Relaxed structures: Fm-3m Na2Se(111) on P63/mmc WSe2(0001)

4 cells of Na2Se(111) on 9 of WSe2(0001), with [01-1] along [11-20]; the film is strained by +3.9% and +3.9% in the plane and −2.2% along its normal. The learned potential PET-MAD placed the film on the substrate, for up to three pairs of terminations. DFT then relaxed up to 6 Å on each side of the interface, with the rest of the substrate held and the rest of the film rigid, and the same atoms of each slab alone.

The interface (40 Na, 92 Se and 36 W atoms), relaxed in r2SCAN+rVV10:
168
Lattice="9.8979 0 0 -4.949 8.5719 0 0 0 56" pbc="T T F"
Se 1.656 0.946 6.562
Se 4.955 0.946 6.562
Se 8.255 0.946 6.562
Se 0.006 3.803 6.562
Se 3.306 3.803 6.562
Se 6.605 3.803 6.562
Se -1.643 6.66 6.562
Se 1.656 6.66 6.562
Se 4.955 6.66 6.562
W 0.004 1.898 8.226
W 3.303 1.898 8.226
W 6.602 1.898 8.226
W -1.646 4.755 8.226
W 1.653 4.755 8.226
W 4.953 4.755 8.226
W -3.296 7.613 8.226
W 0.004 7.613 8.226
W 3.303 7.613 8.226
Se 1.654 0.945 9.886
Se 4.953 0.945 9.886
Se 8.252 0.945 9.886
Se 0.004 3.802 9.886
Se 3.303 3.802 9.886
Se 6.603 3.802 9.886
Se -1.646 6.66 9.886
Se 1.653 6.66 9.886
Se 4.953 6.66 9.886
Se 0 1.905 13.202
Se 3.299 1.905 13.202
Se 6.599 1.905 13.202
Se -1.65 4.762 13.202
Se 1.65 4.762 13.202
Se 4.949 4.762 13.202
Se -3.299 7.619 13.202
Se 0 7.619 13.202
Se 3.299 7.619 13.202
W 1.65 0.952 14.869
W 4.949 0.952 14.869
W 8.248 0.952 14.869
W 0 3.81 14.869
W 3.299 3.81 14.869
W 6.599 3.81 14.869
W -1.65 6.667 14.869
W 1.65 6.667 14.869
W 4.949 6.667 14.869
Se 0 1.905 16.535
Se 3.299 1.905 16.535
Se 6.599 1.905 16.535
Se -1.65 4.762 16.535
Se 1.65 4.762 16.535
Se 4.949 4.762 16.535
Se -3.299 7.619 16.535
Se 0 7.619 16.535
Se 3.299 7.619 16.535
Se 1.65 0.952 19.744
Se 4.949 0.952 19.744
Se 8.248 0.952 19.744
Se 0 3.81 19.744
Se 3.299 3.81 19.744
Se 6.599 3.81 19.744
Se -1.65 6.667 19.744
Se 1.65 6.667 19.744
Se 4.949 6.667 19.744
W 0 1.905 21.41
W 3.299 1.905 21.41
W 6.599 1.905 21.41
W -1.65 4.762 21.41
W 1.65 4.762 21.41
W 4.949 4.762 21.41
W -3.299 7.619 21.41
W 0 7.619 21.41
W 3.299 7.619 21.41
Se 1.65 0.952 23.076
Se 4.949 0.952 23.076
Se 8.248 0.952 23.076
Se 0 3.81 23.076
Se 3.299 3.81 23.076
Se 6.599 3.81 23.076
Se -1.65 6.667 23.076
Se 1.65 6.667 23.076
Se 4.949 6.667 23.076
Se 0 1.917 26.328
Se 3.305 1.916 26.329
Se 6.6 1.911 26.338
Se -1.645 4.764 26.327
Se 1.651 4.769 26.338
Se 4.949 4.763 26.326
Se -3.296 7.627 26.307
Se 0.008 7.627 26.328
Se 3.295 7.627 26.326
W 1.651 0.954 27.981
W 4.945 0.956 28
W 8.258 0.955 27.998
W 0.003 3.817 28.004
W 3.301 3.819 28.003
W 6.601 3.825 27.997
W -1.652 6.676 27.98
W 1.653 6.672 28.003
W 4.956 6.676 27.977
Se -3.298 7.625 29.646
Se 0.009 1.908 29.664
Se 3.294 1.908 29.662
Se 6.602 1.913 29.651
Se -1.648 4.778 29.664
Se 1.652 4.769 29.679
Se 4.952 4.779 29.661
Se -0.005 7.622 29.661
Se 3.31 7.622 29.661
Na 1.74 2.009 32.512
Na -0.725 6.279 32.527
Na 4.21 6.279 32.53
Na 6.698 2.001 32.653
Se -0.728 3.429 33.344
Se 4.212 3.426 33.341
Se -3.207 7.713 33.35
Se 1.741 7.708 33.342
Na 4.199 0.561 34.293
Na 9.181 0.56 34.296
Na 1.741 4.852 34.294
Na 6.69 4.872 34.296
Na -0.731 3.426 36.261
Na 4.214 3.425 36.26
Na -3.207 7.711 36.271
Na 1.741 7.709 36.259
Se 4.216 0.568 37.181
Se 9.165 0.568 37.181
Se 1.741 4.854 37.181
Se 6.69 4.854 37.181
Na 1.742 1.997 38.1
Na 6.691 1.997 38.1
Na -0.733 6.283 38.1
Na 4.216 6.283 38.1
Na 4.217 0.568 40.067
Na 9.166 0.568 40.067
Na 1.742 4.854 40.067
Na 6.691 4.854 40.067
Se 1.741 1.996 40.986
Se 6.69 1.996 40.986
Se -0.733 6.282 40.986
Se 4.216 6.282 40.986
Na -0.733 3.425 41.904
Na 4.216 3.425 41.904
Na -3.207 7.711 41.904
Na 1.742 7.711 41.904
Na 1.742 1.997 43.872
Na 6.691 1.997 43.872
Na -0.732 6.283 43.872
Na 4.217 6.283 43.872
Se -0.733 3.425 44.79
Se 4.216 3.425 44.79
Se -3.208 7.711 44.79
Se 1.741 7.711 44.79
Na 4.216 0.561 45.71
Na 9.165 0.561 45.71
Na 1.742 4.847 45.71
Na 6.691 4.847 45.71
Na -0.733 3.437 47.657
Na 4.216 3.437 47.657
Na -3.208 7.723 47.657
Na 1.741 7.723 47.657
Se 4.219 0.572 48.629
Se 9.168 0.572 48.629
Se 1.744 4.858 48.629
Se 6.693 4.858 48.629
Na 1.741 2 49.406
Na 6.691 2 49.406
Na -0.733 6.286 49.406
Na 4.216 6.286 49.406

The strained slab of Fm-3m Na2Se(111) alone (40 Na and 20 Se atoms), relaxed in r2SCAN+rVV10:
60
Lattice="9.8979 0 0 -4.949 8.5719 0 0 0 30.24" pbc="T T F"
Na 1.75 1.996 6.71
Na 6.699 1.996 6.71
Na -0.725 6.282 6.71
Na 4.224 6.282 6.71
Se -0.723 3.422 7.476
Se 4.226 3.422 7.476
Se -3.197 7.708 7.476
Se 1.752 7.708 7.476
Na 4.225 0.566 8.436
Na 9.174 0.566 8.436
Na 1.75 4.852 8.436
Na 6.699 4.852 8.436
Na -0.727 3.421 10.383
Na 4.222 3.421 10.383
Na -3.201 7.707 10.383
Na 1.748 7.707 10.383
Se 4.221 0.564 11.305
Se 9.17 0.564 11.305
Se 1.747 4.85 11.305
Se 6.696 4.85 11.305
Na 1.748 1.993 12.224
Na 6.697 1.993 12.224
Na -0.727 6.279 12.224
Na 4.222 6.279 12.224
Na 4.222 0.565 14.191
Na 9.171 0.565 14.191
Na 1.748 4.851 14.191
Na 6.697 4.851 14.191
Se 1.747 1.993 15.11
Se 6.696 1.993 15.11
Se -0.728 6.279 15.11
Se 4.221 6.279 15.11
Na -0.727 3.422 16.028
Na 4.222 3.422 16.028
Na -3.201 7.708 16.028
Na 1.748 7.708 16.028
Na 1.748 1.993 17.996
Na 6.697 1.993 17.996
Na -0.727 6.279 17.996
Na 4.222 6.279 17.996
Se -0.728 3.421 18.914
Se 4.221 3.421 18.914
Se -3.202 7.707 18.914
Se 1.747 7.707 18.914
Na 4.222 0.558 19.835
Na 9.171 0.558 19.835
Na 1.747 4.844 19.835
Na 6.696 4.844 19.835
Na -0.728 3.433 21.781
Na 4.221 3.433 21.781
Na -3.202 7.719 21.781
Na 1.747 7.719 21.781
Se 4.224 0.568 22.753
Se 9.173 0.568 22.753
Se 1.75 4.854 22.753
Se 6.699 4.854 22.753
Na 1.747 1.997 23.53
Na 6.696 1.997 23.53
Na -0.727 6.283 23.53
Na 4.222 6.283 23.53
